Relaxed structures: R32 Ni3Se2(10-11) on P42/mnm SnO2(100)

5 cells of Ni3Se2(10-11) on 6 of SnO2(100), with [11-2-3] along [010]; the film is strained by +2.4% and +1.7% in the plane and −1.8% along its normal. The learned potential PET-MAD placed the film on the substrate, for up to three pairs of terminations. DFT then relaxed up to 6 Å on each side of the interface, with the rest of the substrate held and the rest of the film rigid, and the same atoms of each slab alone.

The interface (45 Ni, 96 O, 30 Se and 48 Sn atoms), relaxed in r2SCAN+rVV10:
219
Lattice="0 9.5039 0 -9.6145 0 0 0 0 44.8" pbc="T T F"
O -6.41 1.725 6.906
O -3.206 1.725 6.906
O -0.001 1.725 6.906
O -6.41 6.477 6.906
O -3.206 6.477 6.906
O -0.001 6.477 6.906
Sn -8.013 2.321 7.94
Sn -4.808 2.321 7.94
Sn -1.603 2.321 7.94
Sn -8.013 7.073 7.94
Sn -4.808 7.073 7.94
Sn -1.603 7.073 7.94
O -6.41 3.425 8.799
O -3.205 3.425 8.799
O 0 3.425 8.799
O -6.41 8.177 8.799
O -3.205 8.177 8.799
O 0 8.177 8.799
O -8.013 0.973 9.457
O -4.809 0.973 9.457
O -1.604 0.973 9.457
O -8.013 5.725 9.457
O -4.809 5.725 9.457
O -1.604 5.725 9.457
Sn -6.411 0.005 10.342
Sn -3.206 0.005 10.342
Sn -0.001 0.005 10.342
Sn -6.411 4.757 10.342
Sn -3.206 4.757 10.342
Sn -0.001 4.757 10.342
O -8.013 3.822 11.249
O -4.809 3.822 11.249
O -1.604 3.822 11.249
O -8.013 8.574 11.249
O -4.809 8.574 11.249
O -1.604 8.574 11.249
O -6.41 1.451 11.801
O -3.205 1.451 11.801
O 0 1.451 11.801
O -6.41 6.203 11.801
O -3.205 6.203 11.801
O 0 6.203 11.801
Sn -8.012 2.376 12.714
Sn -4.807 2.376 12.714
Sn -1.602 2.376 12.714
Sn -8.012 7.128 12.714
Sn -4.807 7.128 12.714
Sn -1.602 7.128 12.714
O -6.41 3.3 13.637
O -3.205 3.3 13.637
O 0 3.3 13.637
O -6.41 8.052 13.637
O -3.205 8.052 13.637
O 0 8.052 13.637
O -8.012 0.923 14.166
O -4.807 0.923 14.166
O -1.602 0.923 14.166
O -8.012 5.676 14.166
O -4.807 5.676 14.166
O -1.602 5.676 14.166
Sn -6.41 0 15.09
Sn -3.205 0 15.09
Sn 0 0 15.09
Sn -6.41 4.752 15.09
Sn -3.205 4.752 15.09
Sn 0 4.752 15.09
O -8.012 3.828 16.013
O -4.807 3.828 16.013
O -1.602 3.828 16.013
O -8.012 8.58 16.013
O -4.807 8.58 16.013
O -1.602 8.58 16.013
O -6.41 1.452 16.542
O -3.205 1.452 16.542
O 0 1.452 16.542
O -6.41 6.204 16.542
O -3.205 6.204 16.542
O 0 6.204 16.542
Sn -8.012 2.376 17.466
Sn -4.807 2.376 17.466
Sn -1.602 2.376 17.466
Sn -8.012 7.128 17.466
Sn -4.807 7.128 17.466
Sn -1.602 7.128 17.466
O -6.41 3.3 18.389
O -3.205 3.3 18.389
O 0 3.3 18.389
O -6.41 8.052 18.389
O -3.205 8.052 18.389
O 0 8.052 18.389
O -8.012 0.923 18.918
O -4.807 0.923 18.918
O -1.602 0.923 18.918
O -8.012 5.676 18.918
O -4.807 5.676 18.918
O -1.602 5.676 18.918
Sn -6.41 0 19.842
Sn -3.205 0 19.842
Sn 0 0 19.842
Sn -6.41 4.752 19.842
Sn -3.205 4.752 19.842
Sn 0 4.752 19.842
O -8.005 3.814 20.719
O -8.015 8.575 20.747
O -4.814 3.835 20.754
O -1.607 3.824 20.754
O -4.8 8.552 20.762
O -1.598 8.568 20.76
O -6.375 1.428 21.334
O -0.016 1.42 21.31
O -3.222 1.457 21.325
O -6.392 6.178 21.299
O -3.195 6.173 21.337
O -0.013 6.181 21.325
Sn -8.005 2.354 22.145
Sn -1.636 2.407 22.246
Sn -8.001 7.113 22.167
Sn -4.793 7.08 22.249
Sn -1.602 7.144 22.229
Sn -4.798 2.458 22.252
O -9.569 3.351 22.981
O -6.413 8.091 23.03
O -6.474 3.339 23.129
O -3.229 3.417 23.148
O -9.571 8.08 23.143
O -3.194 8.099 23.11
O -1.566 0.964 23.693
O -8.003 5.748 23.67
O -7.978 1.06 23.769
O -4.77 1.094 23.779
O -4.865 5.72 23.829
O -1.619 5.902 23.849
Sn -0.069 4.738 24.404
Sn -6.324 9.458 24.482
Sn -9.531 9.48 24.584
Sn -3.188 9.476 24.591
Sn -6.459 4.696 24.654
Sn -3.253 4.691 24.892
O -1.515 3.638 25.212
O -4.8 8.587 25.418
O -4.997 3.632 25.619
O -7.819 8.816 25.644
O -8.218 4.384 25.741
O -1.528 9.019 25.754
Ni -3.253 5.873 27.344
Se -5.64 6.252 27.346
Se -3.679 0.77 27.432
Ni -5.086 2.681 27.413
Ni -7.152 8.143 27.488
Ni -1.338 0.28 27.558
Se -7.421 2.324 27.615
Ni -8.793 4.238 27.582
Se -1.598 4.31 27.664
Se -9.415 7.991 27.749
Ni -4.638 8.174 28.347
Ni -8.488 0.473 28.622
Ni -2.685 2.482 28.569
Ni -6.515 4.368 28.557
Ni -0.8 6.179 28.7
Ni -4.631 1.056 29.519
Ni -6.509 6.712 29.505
Se -2.803 7.17 29.505
Se -6.493 9.071 29.533
Se -0.809 1.432 29.56
Ni -8.437 2.85 29.617
Se -4.624 3.436 29.605
Ni -2.726 4.803 29.642
Se -8.43 5.254 29.64
Ni -0.85 8.533 29.697
Se -3.651 0.444 31.59
Se -7.47 2.317 31.639
Ni -5.104 2.364 31.633
Se -1.701 4.237 31.633
Se -5.564 6.149 31.6
Ni -3.199 6.194 31.64
Ni -7 8.074 31.609
Ni -1.278 0.468 31.657
Ni -8.94 4.245 31.662
Se -9.382 8.029 31.652
Ni -8.488 0.454 32.661
Ni -2.719 2.355 32.661
Ni -6.565 4.256 32.661
Ni -0.796 6.156 32.661
Ni -4.642 8.057 32.661
Ni -4.619 0.939 33.686
Se -0.774 1.463 33.693
Ni -8.465 2.84 33.686
Se -4.62 3.364 33.693
Ni -2.696 4.741 33.686
Se -8.466 5.264 33.693
Ni -6.542 6.641 33.686
Se -2.697 7.165 33.693
Ni -0.774 8.542 33.686
Se -6.543 9.066 33.693
Se -3.632 0.353 35.712
Ni -1.242 0.469 35.716
Se -7.477 2.254 35.712
Ni -5.087 2.37 35.716
Se -1.709 4.155 35.712
Ni -8.933 4.271 35.716
Se -5.554 6.056 35.712
Ni -3.164 6.172 35.716
Se -9.4 7.956 35.712
Ni -7.01 8.073 35.716
Ni -8.502 0.35 36.797
Ni -2.734 2.25 36.797
Ni -6.579 4.151 36.797
Ni -0.811 6.052 36.797
Ni -4.657 7.953 36.797
Ni -4.813 0.834 37.61
Ni -8.659 2.734 37.61
Ni -2.89 4.635 37.61
Ni -6.736 6.536 37.61
Ni -0.967 8.437 37.61
Se -0.801 1.259 37.909
Se -4.647 3.16 37.909
Se -8.493 5.061 37.909
Se -2.724 6.962 37.909
Se -6.57 8.863 37.909

The strained slab of R32 Ni3Se2(10-11) alone (45 Ni and 30 Se atoms), relaxed in r2SCAN+rVV10:
75
Lattice="0 9.5039 0 -9.6145 0 0 0 0 24" pbc="T T F"
Se -3.765 0.594 6.768
Se -7.611 2.495 6.768
Se -1.842 4.396 6.768
Se -5.688 6.296 6.768
Se -9.534 8.197 6.768
Ni -1.451 0.472 7.036
Ni -5.297 2.373 7.036
Ni -9.143 4.274 7.036
Ni -3.374 6.175 7.036
Ni -7.22 8.075 7.036
Ni -8.55 0.56 7.863
Ni -2.781 2.461 7.862
Ni -6.627 4.361 7.863
Ni -0.859 6.262 7.863
Ni -4.704 8.163 7.863
Ni -4.622 0.982 8.936
Se -0.807 1.547 8.95
Ni -8.467 2.882 8.936
Se -4.652 3.448 8.95
Ni -2.699 4.783 8.936
Se -8.498 5.348 8.95
Ni -6.545 6.684 8.937
Se -2.73 7.249 8.95
Ni -0.776 8.585 8.937
Se -6.575 9.15 8.95
Se -3.621 0.453 10.963
Ni -1.243 0.482 10.979
Se -7.467 2.354 10.963
Ni -5.089 2.383 10.979
Ni -8.935 4.284 10.979
Se -1.698 4.255 10.963
Se -5.544 6.155 10.963
Ni -3.166 6.185 10.979
Se -9.39 8.056 10.963
Ni -7.012 8.086 10.979
Ni -8.478 0.472 12.004
Ni -2.709 2.373 12.004
Ni -6.555 4.274 12.004
Ni -0.786 6.174 12.004
Ni -4.632 8.075 12.004
Ni -4.609 0.957 13.029
Se -0.764 1.481 13.036
Ni -8.455 2.858 13.029
Se -4.61 3.382 13.036
Ni -2.686 4.759 13.029
Se -8.456 5.282 13.036
Ni -6.532 6.66 13.029
Se -2.687 7.183 13.036
Ni -0.763 8.56 13.029
Se -6.533 9.084 13.036
Se -3.622 0.371 15.055
Ni -1.231 0.488 15.059
Se -7.467 2.272 15.055
Ni -5.077 2.388 15.059
Se -1.699 4.173 15.055
Ni -8.923 4.289 15.059
Se -5.544 6.074 15.055
Ni -3.154 6.19 15.059
Se -9.39 7.974 15.055
Ni -7 8.091 15.059
Ni -8.492 0.368 16.14
Ni -2.724 2.268 16.14
Ni -6.569 4.169 16.14
Ni -0.801 6.07 16.14
Ni -4.646 7.971 16.14
Ni -4.803 0.852 16.953
Ni -8.649 2.752 16.953
Ni -2.88 4.653 16.953
Ni -6.726 6.554 16.953
Ni -0.957 8.455 16.953
Se -0.791 1.278 17.252
Se -4.637 3.178 17.252
Se -8.483 5.079 17.252
Se -2.714 6.98 17.252
Se -6.56 8.881 17.252
